Relaxed structures: Fm-3m Al(100) on Cmc21 MoP2(010)

16 cells of Al(100) on 8 of MoP2(010), with [010] along [20-1]; the film is strained by +1.5% and −1.9% in the plane and +0.5% along its normal. The learned potential PET-MAD placed the film on the substrate, for up to three pairs of terminations. DFT then relaxed up to 6 Å on each side of the interface, with the rest of the substrate held and the rest of the film rigid, and the same atoms of each slab alone.

The strained slab of Fm-3m Al(100) alone (Al96), relaxed in r2SCAN+rVV10:
96
Lattice="6.3114 4.9901 0 -12.6227 9.9801 0 0 0 24" pbc="T T F"
Al 1.71 2.512 6.886
Al -1.051 2.824 6.886
Al -3.812 3.136 6.886
Al 4.866 5.007 6.886
Al 2.105 5.319 6.886
Al -0.656 5.631 6.886
Al -3.418 5.943 6.886
Al -6.179 6.255 6.886
Al -0.262 8.438 6.886
Al -3.023 8.75 6.886
Al -5.784 9.062 6.886
Al -8.546 9.374 6.886
Al -11.307 9.685 6.886
Al -2.629 11.557 6.886
Al -5.39 11.869 6.886
Al -8.151 12.181 6.886
Al 0.133 1.265 8.912
Al 3.288 3.76 8.912
Al 0.527 4.072 8.912
Al -2.234 4.383 8.912
Al -4.995 4.695 8.912
Al 3.683 6.567 8.912
Al 0.921 6.878 8.912
Al -1.84 7.19 8.912
Al -4.601 7.502 8.912
Al -7.362 7.814 8.912
Al -10.123 8.126 8.912
Al -1.445 9.997 8.912
Al -4.207 10.309 8.912
Al -6.968 10.621 8.912
Al -9.729 10.933 8.912
Al -6.573 13.428 8.912
Al 1.711 2.512 10.948
Al -1.051 2.824 10.948
Al -3.812 3.136 10.948
Al 4.866 5.007 10.948
Al 2.105 5.319 10.948
Al -0.656 5.631 10.948
Al -3.417 5.943 10.948
Al -6.179 6.255 10.948
Al -0.262 8.438 10.948
Al -3.023 8.75 10.948
Al -5.784 9.062 10.948
Al -8.545 9.374 10.948
Al -11.307 9.685 10.948
Al -2.628 11.557 10.948
Al -5.39 11.869 10.948
Al -8.151 12.181 10.948
Al 0.133 1.265 13.011
Al 3.289 3.76 13.011
Al 0.528 4.072 13.011
Al -2.234 4.384 13.011
Al -4.995 4.696 13.011
Al 3.683 6.567 13.011
Al 0.922 6.879 13.011
Al -1.839 7.191 13.011
Al -4.6 7.503 13.011
Al -7.361 7.814 13.011
Al -10.123 8.126 13.011
Al -1.445 9.998 13.011
Al -4.206 10.309 13.011
Al -6.967 10.621 13.011
Al -9.728 10.933 13.011
Al -6.573 13.428 13.011
Al 1.709 2.512 15.029
Al -1.052 2.824 15.029
Al -3.813 3.136 15.029
Al 4.865 5.007 15.029
Al 2.103 5.319 15.029
Al -0.658 5.631 15.029
Al -3.419 5.942 15.029
Al -6.18 6.254 15.029
Al -0.263 8.438 15.029
Al -3.025 8.749 15.029
Al -5.786 9.061 15.029
Al -8.547 9.373 15.029
Al -11.308 9.685 15.029
Al -2.63 11.556 15.029
Al -5.391 11.868 15.029
Al -8.152 12.18 15.029
Al 0.132 1.262 17.064
Al 3.287 3.757 17.064
Al 0.526 4.069 17.064
Al -2.235 4.381 17.064
Al -4.996 4.693 17.064
Al 3.682 6.564 17.064
Al 0.921 6.876 17.064
Al -1.841 7.188 17.064
Al -4.602 7.5 17.064
Al -7.363 7.812 17.064
Al -10.124 8.124 17.064
Al -1.446 9.995 17.064
Al -4.207 10.307 17.064
Al -6.968 10.619 17.064
Al -9.73 10.931 17.064
Al -6.574 13.426 17.064
